Relaxed structures from a DFT study of interstitial H in amorphous In-Zn oxide (In:Zn = 5:1)

They can include metastable forms and reference structures, such as a clean host or a free molecule. Learned potentials proposed many of the starting structures, and made any amorphous part.

A periodic cell (HIn60O102Zn12, charge +1), relaxed in HSE06:
175
Lattice="13.3101 0 0 0 13.3101 0 0 0 13.3101" pbc="T T T"
O 12.443 5.276 0.172
O 12.04 12.693 0.179
In 2.595 8.774 0.27
In 12.755 10.584 0.371
O 6.626 0.32 0.478
In 5.605 2.204 0.533
In 9.645 2.348 0.489
O 2.858 12.665 0.508
O 3.483 2.303 0.791
In 7.939 5.073 0.774
O 7.998 8.767 0.826
O 0.285 2.088 0.917
Zn 11.145 6.603 0.851
In 5.776 8.717 0.886
In 0.571 4.125 0.981
O 9.586 11.959 0.951
In 3.779 5.667 1.161
O 7.671 3.059 1.332
O 1.136 10.014 1.391
In 2.014 0.999 1.455
H 11.894 2.913 1.616
O 4.006 9.603 1.627
In 9.514 10.058 1.688
O 9.508 5.948 1.888
In 7.953 12.966 1.882
O 11.056 3.265 1.958
O 6.684 6.127 2.018
O 2.559 7.319 2.031
In 2.943 11.333 2.09
In 11.26 12.78 2.114
O 9.751 0.99 2.18
O 11.827 10.787 2.362
O 5.397 1.932 2.714
O 12.048 6.683 2.671
In 8.065 7.572 2.74
O 7.702 11.082 2.662
O 1.236 12.55 2.689
O 1.03 4.778 2.862
O 4.225 4.926 3.014
O 6.063 8.599 3.003
In 0.834 6.865 3.128
O 9.753 8.678 3.148
In 10.75 4.979 3.33
O 2.055 1.943 3.425
In 7.467 2.691 3.373
In 0.308 10.445 3.448
O 4.481 11.928 3.465
In 3.886 3.031 3.652
In 3.779 8.382 3.653
O 12.1 0.42 3.768
O 7.496 0.655 3.755
In 10.784 2.016 3.896
In 6.05 5.619 3.922
O 2.345 10.082 3.863
In 6.249 10.531 3.999
In 5.372 0.325 4.127
O 9.273 3.481 4.165
In 11.274 7.969 4.338
O 13.258 8.53 4.315
In 0.825 3.424 4.429
In 0.783 0.13 4.489
O 12.089 3.706 4.507
O 6.292 3.742 4.686
O 7.722 6.771 4.681
O 2.198 6.966 4.76
O 4.873 6.915 5.019
O 9.664 11.727 5.038
O 10.767 6.029 5.145
O 4.668 9.665 5.214
O 13.11 11.579 5.241
O 4.538 1.762 5.425
O 2.682 3.802 5.447
In 3.305 11.207 5.397
O 6.321 12.28 5.441
O 10.086 1.07 5.621
O 2.475 13.051 5.602
In 8.26 13.246 5.656
Zn 6.352 7.956 5.785
O 0.551 1.828 5.862
O 7.187 9.714 5.869
In 11.34 12.591 5.868
O 10.108 8.469 6.035
In 3.529 5.64 6.058
Zn 9.241 2.98 6.234
Zn 11.856 4.825 6.333
In 1.496 8.145 6.266
In 2.622 1.692 6.376
In 9.052 6.549 6.351
In 9.141 10.281 6.403
In 5.895 2.867 6.639
O 7.684 1.777 6.67
O 1.942 10.144 6.727
Zn 13.246 10.47 6.982
O 8.347 4.67 7.138
O 10.933 3.327 7.236
O 5.124 4.7 7.186
In 6.197 11.039 7.211
O 13.007 8.303 7.252
Zn 12.41 1.908 7.425
O 2.887 7.03 7.408
O 7.288 7.279 7.445
O 11.319 10.748 7.456
O 8.142 11.964 7.461
O 13.279 5.103 7.606
O 4.311 11.838 7.56
O 11.993 0.048 7.667
In 10.985 8.663 8.019
O 10.667 6.501 8.057
O 3.118 1.416 8.274
In 6.598 5.538 8.466
O 9.072 9.487 8.453
Zn 7.737 1.385 8.631
O 5.796 1.765 8.623
In 2.539 10.998 8.553
In 9.819 4.579 8.698
In 13.039 6.764 8.799
In 4.561 0.082 9.001
O 0.225 2.187 9.018
O 0.454 10.858 9.009
Zn 13.029 3.96 9.227
In 7.38 8.417 9.23
O 6.573 10.354 9.239
In 3.546 7.533 9.286
In 11.976 12.016 9.256
O 3.771 9.583 9.38
In 8.55 11.37 9.536
O 8.687 2.832 9.626
O 5.695 7.207 9.73
O 1.407 7.703 9.699
O 8.377 5.617 9.849
O 8.481 0.146 9.875
In 1.865 1.424 9.923
O 12.034 8.441 9.929
O 2.738 12.579 9.939
O 11.157 3.738 10.051
O 5.873 4.478 10.14
Zn 5.022 2.765 10.178
O 10.565 10.963 10.48
In 10.191 1.782 10.621
O 13.165 5.425 10.567
In 0.632 9.334 10.669
O 5.498 12.576 10.682
O 11.532 0.188 10.783
O 3.256 2.658 10.809
O 3.345 6.107 10.778
In 4.911 10.532 10.883
O 8.588 8.537 11.002
In 7.629 3.893 11.134
In 10.638 8.837 11.379
Zn 8.712 6.645 11.489
In 5.218 6.003 11.636
In 1.456 6.253 11.574
In 7.171 0.16 11.72
O 8.231 11.52 11.727
O 1.26 0.681 11.767
O 6.384 2.211 11.76
In 11.356 4.742 11.842
O 0.253 10.993 11.815
O 3.059 10.228 11.989
In 2.119 12.08 11.965
O 10.53 6.778 12.231
In 10.214 12.249 12.203
O 7.186 5.844 12.334
O 5.945 9.557 12.321
O 9.2 0.885 12.363
O 11.357 2.551 12.431
O 1.004 8.068 12.441
Zn 7.819 9.754 12.372
In 12.744 1.061 12.463
Zn 3.257 3.406 12.514
O 9.22 4.085 12.581
O 4.915 4.391 13.163
O 2.114 4.949 13.187
O 10.914 9.691 13.222
O 4.436 7.294 13.295

A periodic cell (HIn60O102Zn12, charge +1), relaxed in r2SCAN:
175
Lattice="13.3101 0 0 0 13.3101 0 0 0 13.3101" pbc="T T T"
O 4.309 7.222 0.007
O 1.906 4.719 0.058
O 12.546 5.457 0.06
O 11.013 9.404 0.064
O 12.11 12.638 0.104
In 2.595 8.718 0.205
In 12.78 10.507 0.359
O 2.964 12.513 0.398
O 6.682 0.334 0.49
In 5.645 2.225 0.519
In 9.839 2.493 0.547
O 3.564 2.136 0.654
In 7.943 5.136 0.771
Zn 11.172 6.759 0.806
In 5.815 8.535 0.84
O 8.041 8.797 0.843
O 0.315 1.872 0.923
O 9.685 11.968 0.915
In 13.287 3.897 1.21
In 3.577 5.556 1.157
In 2.092 0.873 1.266
O 7.69 3.124 1.331
O 1.192 9.985 1.376
O 4.041 9.538 1.542
In 9.616 10.082 1.739
O 9.488 6.085 1.854
O 6.63 6.274 1.931
In 8.078 13.031 1.859
O 11.225 3.457 1.986
In 11.388 12.841 2.05
O 9.875 1.054 2.149
In 3.01 11.292 2.055
O 2.545 7.269 2.189
O 11.88 10.812 2.365
O 1.323 12.546 2.648
O 5.417 1.938 2.708
O 12.049 6.701 2.673
O 7.841 11.139 2.668
In 8.105 7.634 2.752
O 0.947 4.481 2.979
O 4.167 4.903 2.997
O 6.095 8.681 2.986
H 1.634 2.738 3.079
In 0.812 6.642 3.149
O 2.168 1.938 3.298
In 10.691 5.039 3.312
O 9.789 8.731 3.259
In 7.459 2.743 3.377
In 0.374 10.429 3.442
In 3.913 8.5 3.505
O 4.544 11.875 3.454
O 7.555 0.691 3.733
O 12.15 0.448 3.766
In 10.92 2.155 3.821
In 4.005 3.047 3.793
In 5.949 5.697 3.829
O 2.431 10.049 3.85
In 6.388 10.575 4.003
In 5.428 0.304 4.083
O 9.244 3.52 4.173
O 0.065 8.493 4.336
In 0.826 0.24 4.405
In 11.335 7.992 4.425
O 7.542 6.845 4.649
O 6.181 3.798 4.66
O 12.007 3.862 4.684
O 4.656 6.959 4.911
O 9.702 11.752 5.029
O 10.593 6.104 5.121
O 1.549 6.217 5.121
In 0.712 4.085 5.175
O 4.771 9.666 5.25
O 13.163 11.582 5.21
In 3.343 11.195 5.416
O 6.39 12.305 5.437
O 10.146 1.144 5.532
O 4.595 1.69 5.459
O 2.495 13.071 5.514
O 2.786 3.709 5.552
In 8.325 13.288 5.641
Zn 6.131 8.078 5.795
In 11.403 12.663 5.761
O 0.57 1.943 5.852
O 7.272 9.725 5.861
In 3.526 5.604 6.118
O 10.074 8.447 6.106
Zn 9.28 2.985 6.183
In 1.423 8.037 6.212
In 8.856 6.625 6.271
In 2.626 1.661 6.396
Zn 11.591 4.975 6.452
In 9.214 10.328 6.451
O 7.73 1.806 6.678
In 5.915 2.861 6.665
O 1.925 10.069 6.66
Zn 13.232 10.449 6.937
O 8.298 4.74 7.118
O 5.11 4.689 7.211
O 12.917 8.247 7.173
In 6.231 11.034 7.193
O 10.872 3.318 7.296
O 2.986 7.135 7.339
Zn 12.386 1.925 7.374
O 0.032 4.937 7.414
O 7.122 7.343 7.419
O 11.307 10.721 7.463
O 4.303 11.814 7.488
O 8.176 11.997 7.492
O 11.995 0.058 7.615
O 10.871 6.369 8.067
In 10.975 8.617 8.068
O 3.155 1.396 8.289
In 6.538 5.568 8.489
O 9.06 9.452 8.503
In 2.531 10.905 8.513
Zn 7.761 1.378 8.636
O 5.82 1.744 8.636
In 9.742 4.59 8.709
In 13.059 6.673 8.704
O 0.436 10.841 8.949
In 4.584 0.031 8.986
O 0.209 2.131 8.995
Zn 12.994 3.894 9.19
O 6.579 10.378 9.247
In 11.975 12.021 9.216
In 3.463 7.516 9.334
In 7.329 8.409 9.275
O 3.853 9.556 9.303
O 1.365 7.778 9.474
O 8.633 2.882 9.632
In 8.558 11.367 9.563
O 8.33 5.731 9.819
O 5.617 7.184 9.787
O 8.541 0.18 9.904
In 1.87 1.387 9.911
O 2.751 12.51 9.89
O 11.135 3.742 10.032
O 11.998 8.395 9.95
O 5.822 4.458 10.146
Zn 4.993 2.726 10.191
O 13.161 5.395 10.464
O 10.585 10.969 10.527
In 10.195 1.839 10.614
In 0.592 9.26 10.625
O 11.554 0.232 10.748
O 5.522 12.564 10.691
O 3.209 2.702 10.78
O 3.159 6.111 10.868
In 4.93 10.494 10.866
O 8.545 8.596 11.054
In 7.594 3.921 11.162
In 10.616 8.854 11.409
Zn 8.631 6.701 11.513
In 5.092 5.94 11.643
In 7.195 0.195 11.732
O 6.377 2.215 11.741
O 1.325 0.622 11.77
In 11.338 4.819 11.801
In 1.276 6.05 11.83
O 0.226 10.925 11.773
O 8.238 11.562 11.756
O 3.033 10.104 11.884
In 2.11 11.977 11.889
O 10.465 6.783 12.194
In 10.236 12.348 12.177
O 7.114 5.841 12.322
O 5.958 9.461 12.295
O 9.273 0.996 12.401
In 12.786 1.059 12.423
O 11.498 2.661 12.439
O 0.958 8.009 12.418
Zn 7.813 9.829 12.449
Zn 3.123 3.341 12.535
O 9.246 4.138 12.566
O 4.815 4.362 13.156

A periodic cell (HIn60O102Zn12, charge +1), relaxed in HSE06:
175
Lattice="13.3101 0 0 0 13.3101 0 0 0 13.3101" pbc="T T T"
O 1.919 4.766 0.04
O 4.319 7.249 0.022
O 12.5 5.399 0.098
O 12.09 12.657 0.112
In 2.587 8.754 0.2
In 12.77 10.545 0.36
O 2.914 12.52 0.401
O 6.694 0.329 0.483
In 5.658 2.205 0.518
O 3.596 2.11 0.61
In 9.848 2.476 0.55
In 7.94 5.108 0.78
Zn 11.141 6.651 0.841
In 5.789 8.601 0.835
O 8.014 8.807 0.842
O 0.372 1.9 0.861
O 9.669 11.983 0.938
In 13.288 3.883 1.226
In 3.583 5.583 1.15
In 2.118 0.896 1.287
O 7.684 3.11 1.343
O 1.167 9.994 1.377
O 4.011 9.56 1.55
In 9.571 10.09 1.716
O 9.482 6.038 1.88
In 8.066 13.033 1.866
O 11.233 3.427 2.012
O 6.659 6.236 1.959
In 2.99 11.313 2.061
In 11.366 12.834 2.057
O 9.87 1.053 2.153
O 2.542 7.272 2.224
O 11.889 10.824 2.364
O 5.417 1.93 2.712
O 12.052 6.665 2.703
In 8.088 7.623 2.733
O 7.814 11.146 2.672
O 1.347 12.59 2.655
O 0.943 4.48 2.98
O 4.179 4.899 2.973
O 6.075 8.68 2.965
H 1.672 2.779 3.067
In 0.812 6.636 3.168
O 9.788 8.708 3.195
O 2.202 1.981 3.281
In 10.695 5.006 3.34
In 7.463 2.737 3.38
In 0.358 10.406 3.444
O 4.541 11.888 3.448
In 3.897 8.507 3.498
O 7.551 0.693 3.736
O 12.149 0.442 3.758
In 10.919 2.136 3.83
In 4.029 3.061 3.792
In 5.941 5.699 3.834
O 2.41 10.064 3.844
In 6.364 10.578 3.998
In 5.427 0.305 4.084
O 9.25 3.494 4.18
O 0.028 8.487 4.345
In 0.816 0.216 4.418
In 11.305 7.974 4.395
O 6.189 3.8 4.647
O 7.533 6.862 4.645
O 12.02 3.849 4.702
O 4.646 6.95 4.913
O 10.584 6.096 5.126
O 1.536 6.214 5.133
O 9.693 11.743 5.054
In 0.727 4.066 5.151
O 4.75 9.664 5.205
O 13.159 11.582 5.201
In 3.328 11.184 5.41
O 6.391 12.311 5.43
O 10.148 1.12 5.531
O 4.601 1.7 5.452
O 2.498 13.062 5.508
O 2.795 3.721 5.556
In 8.323 13.286 5.638
O 0.599 1.935 5.829
Zn 6.135 8.077 5.782
In 11.395 12.639 5.768
O 7.244 9.742 5.867
In 3.534 5.603 6.136
O 10.066 8.444 6.087
Zn 9.29 2.972 6.193
In 1.407 8.015 6.234
In 8.847 6.621 6.258
In 2.64 1.653 6.376
Zn 11.605 4.979 6.468
In 9.197 10.315 6.454
O 7.725 1.807 6.679
In 5.917 2.86 6.659
O 1.932 10.05 6.668
Zn 13.239 10.447 6.946
O 8.316 4.756 7.132
O 5.139 4.691 7.206
O 12.934 8.252 7.215
In 6.243 11.065 7.195
O 10.877 3.32 7.306
Zn 12.401 1.909 7.379
O 0.027 4.968 7.447
O 2.973 7.12 7.352
O 7.134 7.34 7.42
O 11.31 10.71 7.455
O 4.313 11.801 7.491
O 8.178 11.996 7.486
O 12.009 0.038 7.603
O 10.878 6.382 8.09
In 10.973 8.616 8.052
O 3.133 1.357 8.267
In 6.557 5.572 8.499
O 9.062 9.454 8.49
In 2.535 10.901 8.513
O 5.797 1.742 8.627
Zn 7.744 1.393 8.651
In 9.754 4.588 8.714
In 13.044 6.679 8.737
In 4.574 0.026 8.984
O 0.224 2.156 8.98
O 0.441 10.846 8.959
Zn 12.99 3.912 9.193
O 6.584 10.383 9.237
In 11.97 12.018 9.21
In 3.474 7.522 9.331
In 7.327 8.426 9.255
O 3.834 9.555 9.329
O 1.364 7.75 9.524
O 8.657 2.869 9.648
In 8.555 11.377 9.56
O 8.345 5.694 9.833
O 5.641 7.19 9.776
O 8.499 0.17 9.909
In 1.873 1.411 9.893
O 2.774 12.486 9.885
O 11.134 3.756 10.049
O 11.985 8.413 9.951
Zn 5.001 2.741 10.198
O 5.848 4.465 10.152
O 13.173 5.4 10.496
O 10.569 10.991 10.495
In 10.201 1.841 10.643
In 0.575 9.256 10.625
O 11.539 0.228 10.742
O 5.523 12.567 10.68
O 3.209 2.703 10.774
O 3.214 6.12 10.849
In 4.919 10.517 10.867
O 8.548 8.577 11.03
In 7.611 3.913 11.165
In 10.605 8.86 11.399
Zn 8.648 6.686 11.509
In 7.199 0.188 11.729
O 1.28 0.592 11.69
In 5.123 5.946 11.653
O 6.394 2.218 11.751
In 11.348 4.814 11.808
In 1.341 6.07 11.78
O 0.247 10.906 11.787
O 8.247 11.556 11.755
O 3.056 10.139 11.912
In 2.108 11.987 11.877
O 10.479 6.793 12.213
In 10.231 12.329 12.183
O 7.135 5.823 12.333
O 5.946 9.495 12.294
O 9.279 0.981 12.404
In 12.787 1.05 12.415
O 11.489 2.636 12.437
O 0.995 8 12.409
Zn 7.807 9.811 12.415
Zn 3.134 3.36 12.536
O 9.25 4.122 12.584
O 4.809 4.39 13.152
O 10.955 9.573 13.296

A periodic cell (HIn60O102Zn12, charge +1), relaxed in r2SCAN:
175
Lattice="13.3101 0 0 0 13.3101 0 0 0 13.3101" pbc="T T T"
O 4.32 7.212 0.025
O 12.49 5.489 0.064
O 12.11 12.656 0.15
In 2.612 8.714 0.264
O 3.428 1.998 0.389
In 12.811 10.547 0.357
O 6.646 0.338 0.46
In 5.543 2.201 0.46
In 9.842 2.5 0.545
O 2.814 12.593 0.502
In 7.936 5.12 0.771
Zn 11.128 6.705 0.833
O 8.048 8.781 0.841
O 0.37 1.893 0.906
In 5.823 8.526 0.869
O 9.658 12 0.938
In 13.296 3.918 1.099
In 3.516 5.573 1.181
O 7.705 3.104 1.306
O 1.191 9.993 1.402
In 2.1 0.953 1.593
O 4.07 9.542 1.599
In 9.577 10.097 1.719
In 8.036 13.045 1.84
O 9.481 6.051 1.873
O 6.644 6.257 1.949
O 11.24 3.446 1.966
O 2.533 7.314 2.14
In 2.981 11.267 2.073
In 11.35 12.814 2.098
O 9.854 1.057 2.154
O 11.868 10.794 2.358
O 5.331 1.925 2.626
O 7.781 11.149 2.637
O 12.022 6.731 2.67
O 0.994 4.669 2.758
In 8.114 7.61 2.774
O 1.3 12.488 2.763
O 4.177 4.923 2.999
O 6.113 8.642 3.02
In 0.794 6.748 3.16
O 9.773 8.748 3.229
In 7.471 2.754 3.338
In 10.725 5.019 3.309
O 2.152 1.91 3.505
In 0.351 10.425 3.458
O 4.495 11.887 3.461
In 3.896 8.447 3.563
O 7.514 0.711 3.709
O 12.149 0.434 3.787
In 10.888 2.122 3.805
In 3.997 3.055 3.783
In 5.98 5.685 3.855
O 2.409 10 3.88
In 5.407 0.31 4.049
In 6.354 10.562 3.99
O 9.262 3.522 4.165
In 11.305 7.987 4.395
O 0.002 8.526 4.351
In 0.804 0.119 4.536
In 0.875 3.483 4.465
O 6.187 3.762 4.625
O 12.132 3.77 4.583
O 7.639 6.78 4.682
O 1.802 6.492 4.986
O 4.737 6.954 4.96
O 9.677 11.763 4.998
O 10.723 6.044 5.15
O 4.771 9.673 5.265
O 13.111 11.554 5.251
O 4.628 1.691 5.445
In 3.343 11.171 5.413
O 6.367 12.298 5.408
O 10.118 1.139 5.532
O 2.742 3.724 5.501
In 8.291 13.291 5.622
O 2.463 12.99 5.684
Zn 6.242 8.017 5.786
O 7.264 9.714 5.848
In 11.358 12.658 5.804
O 0.565 1.838 5.888
In 3.462 5.624 6.1
O 10.087 8.469 6.064
Zn 9.278 2.993 6.182
In 1.446 8.085 6.231
In 2.672 1.659 6.333
Zn 11.863 4.853 6.324
In 8.986 6.57 6.34
In 9.196 10.331 6.412
O 7.729 1.796 6.671
In 5.934 2.875 6.659
O 1.933 10.097 6.699
Zn 13.223 10.441 6.964
O 8.287 4.676 7.118
O 10.919 3.348 7.237
O 5.095 4.694 7.177
O 12.951 8.315 7.241
In 6.221 11.027 7.172
Zn 12.39 1.955 7.374
O 2.946 7.111 7.405
O 7.194 7.309 7.43
O 11.286 10.767 7.455
O 8.153 12.004 7.469
O 11.965 0.097 7.639
O 13.28 5.07 7.616
O 4.328 11.823 7.551
In 10.953 8.659 8.046
O 10.655 6.493 8.07
O 3.231 1.437 8.228
In 6.528 5.559 8.478
O 9.045 9.494 8.476
In 2.53 10.982 8.518
Zn 7.792 1.375 8.625
O 5.853 1.752 8.648
In 9.77 4.59 8.677
In 13.018 6.759 8.782
In 4.619 0.051 9.002
O 0.155 2.152 9.047
O 0.435 10.874 8.97
Zn 12.989 3.948 9.227
In 7.34 8.41 9.247
O 6.563 10.371 9.24
In 11.967 12.052 9.217
In 3.47 7.524 9.353
O 3.759 9.588 9.384
In 8.555 11.372 9.545
O 8.672 2.854 9.623
O 1.362 7.729 9.665
In 1.888 1.44 9.767
O 8.324 5.666 9.84
O 5.626 7.202 9.775
O 8.549 0.167 9.903
O 12.005 8.456 9.945
O 2.694 12.614 9.912
O 11.129 3.754 10.032
Zn 5.006 2.733 10.183
O 5.812 4.47 10.153
O 13.101 5.443 10.535
O 10.585 11.007 10.498
In 10.236 1.842 10.627
In 0.592 9.34 10.64
O 5.497 12.559 10.723
O 11.631 0.248 10.797
O 3.213 2.665 10.764
O 3.199 6.092 10.872
In 4.978 10.462 10.875
O 8.544 8.594 11.019
In 7.613 3.916 11.132
In 10.6 8.867 11.39
Zn 8.618 6.701 11.495
In 7.212 0.197 11.722
O 6.379 2.217 11.722
In 5.114 5.957 11.666
O 1.433 0.771 11.805
In 11.316 4.857 11.793
In 1.288 6.185 11.755
O 0.317 11.036 11.792
O 8.238 11.547 11.755
In 2.225 11.986 11.937
O 3.144 10.148 12.006
O 10.438 6.835 12.219
In 10.245 12.309 12.201
H 2.116 1.259 12.328
O 7.114 5.838 12.331
O 5.981 9.4 12.297
O 9.304 0.984 12.399
O 11.528 2.687 12.449
Zn 7.823 9.807 12.444
In 12.777 1.06 12.494
Zn 3.105 3.474 12.464
O 0.941 8.109 12.459
O 9.254 4.144 12.555
O 4.785 4.341 13.194
O 1.883 4.794 13.278
O 10.963 9.642 13.264

A periodic cell (HIn60O102Zn12, charge +1), relaxed in HSE06:
175
Lattice="13.3101 0 0 0 13.3101 0 0 0 13.3101" pbc="T T T"
O 4.345 7.235 0.043
O 12.476 5.45 0.072
O 12.085 12.669 0.149
In 2.607 8.735 0.266
O 3.473 1.999 0.432
In 12.793 10.565 0.365
O 6.665 0.333 0.458
In 5.568 2.187 0.475
In 9.841 2.489 0.548
O 2.78 12.599 0.492
O 0.413 1.928 0.842
In 7.944 5.102 0.779
Zn 11.126 6.672 0.845
O 8.023 8.789 0.838
In 5.802 8.596 0.868
O 9.648 11.99 0.947
In 0.002 3.926 1.124
In 3.55 5.598 1.183
O 7.713 3.096 1.32
O 1.173 10.003 1.394
In 2.103 0.966 1.582
O 4.043 9.566 1.602
In 9.537 10.092 1.701
In 8.031 13.037 1.847
O 9.489 6.023 1.877
O 11.251 3.421 1.974
O 6.678 6.208 1.988
O 9.852 1.047 2.149
In 2.966 11.29 2.075
In 11.332 12.807 2.098
O 2.536 7.32 2.151
O 11.877 10.808 2.354
O 5.35 1.928 2.642
O 7.766 11.15 2.649
O 12.035 6.703 2.678
O 0.968 4.681 2.789
In 8.101 7.593 2.763
O 1.31 12.518 2.755
O 4.19 4.921 2.994
O 6.1 8.644 2.998
In 0.802 6.758 3.18
O 9.773 8.72 3.171
In 7.479 2.743 3.343
In 10.738 4.995 3.311
O 4.502 11.906 3.443
O 2.161 1.939 3.478
In 0.34 10.413 3.455
In 3.881 8.452 3.56
O 7.515 0.705 3.711
O 12.147 0.428 3.771
In 10.889 2.105 3.808
In 3.997 3.06 3.767
In 5.987 5.678 3.873
O 2.391 10.022 3.869
In 6.333 10.565 3.989
In 5.408 0.315 4.056
O 9.274 3.496 4.161
O 13.28 8.526 4.338
In 11.284 7.973 4.364
In 0.798 0.102 4.532
In 0.876 3.459 4.46
O 12.138 3.749 4.594
O 6.213 3.763 4.621
O 7.641 6.798 4.688
O 1.85 6.562 4.982
O 4.745 6.952 4.958
O 9.671 11.752 5.031
O 10.709 6.04 5.129
O 4.743 9.678 5.216
O 13.111 11.559 5.244
O 4.632 1.711 5.434
In 3.331 11.168 5.4
O 6.365 12.303 5.406
O 10.12 1.116 5.527
O 2.739 3.737 5.493
O 2.489 12.998 5.635
In 8.29 13.285 5.621
Zn 6.26 8.008 5.78
In 11.353 12.64 5.808
O 0.589 1.816 5.869
O 7.23 9.731 5.864
O 10.087 8.48 6.035
In 3.476 5.629 6.099
Zn 9.28 2.977 6.185
In 2.686 1.655 6.313
Zn 11.838 4.859 6.329
In 8.988 6.561 6.346
In 1.465 8.087 6.27
In 9.177 10.317 6.421
In 5.947 2.883 6.647
O 7.722 1.785 6.675
O 1.942 10.099 6.711
Zn 13.227 10.443 6.975
O 8.277 4.664 7.125
O 10.918 3.343 7.247
O 5.112 4.693 7.173
In 6.229 11.059 7.183
O 12.967 8.306 7.256
Zn 12.397 1.935 7.379
O 2.946 7.081 7.431
O 7.199 7.299 7.44
O 11.298 10.747 7.463
O 8.155 11.999 7.467
O 11.974 0.073 7.631
O 13.24 5.122 7.635
O 4.333 11.822 7.564
O 10.558 6.501 8.02
In 10.953 8.635 8.019
O 3.202 1.407 8.211
In 6.533 5.557 8.489
O 9.056 9.494 8.47
In 2.536 10.975 8.533
Zn 7.769 1.383 8.642
O 5.826 1.754 8.646
In 9.757 4.584 8.674
In 13.079 6.79 8.814
In 4.603 0.054 9.004
O 0.174 2.188 9.028
O 0.443 10.883 8.988
Zn 12.975 3.976 9.225
In 7.343 8.42 9.229
O 6.576 10.372 9.237
In 11.959 12.039 9.212
In 3.497 7.538 9.36
O 3.778 9.596 9.387
In 8.552 11.372 9.545
O 8.689 2.836 9.647
O 1.395 7.787 9.652
In 1.885 1.455 9.756
O 5.645 7.204 9.775
O 8.495 0.147 9.911
O 8.321 5.628 9.85
O 12 8.446 9.937
O 2.692 12.609 9.914
O 11.123 3.79 10.04
Zn 5.003 2.743 10.198
O 5.82 4.474 10.164
O 13.135 5.466 10.55
O 10.578 11.017 10.492
In 10.243 1.859 10.658
In 0.583 9.341 10.656
O 5.487 12.563 10.715
O 11.616 0.253 10.784
O 3.204 2.646 10.784
O 3.224 6.126 10.881
In 4.973 10.484 10.874
O 8.552 8.574 11
In 7.616 3.907 11.139
In 10.6 8.859 11.382
Zn 8.623 6.682 11.489
In 7.206 0.187 11.72
O 6.386 2.217 11.739
In 5.129 5.956 11.679
O 1.391 0.757 11.766
In 11.32 4.859 11.797
In 1.329 6.171 11.771
O 0.321 11.017 11.813
O 8.243 11.542 11.755
In 2.216 11.983 11.931
O 3.146 10.163 12.007
O 10.448 6.83 12.214
In 10.229 12.308 12.199
H 2.058 1.251 12.284
O 7.126 5.819 12.344
O 5.968 9.446 12.303
O 9.306 0.974 12.4
O 11.504 2.666 12.432
O 0.976 8.09 12.449
Zn 7.82 9.788 12.412
In 12.758 1.056 12.49
Zn 3.12 3.455 12.501
O 9.253 4.128 12.564
O 4.787 4.36 13.193
O 10.954 9.669 13.235
O 1.908 4.812 13.302
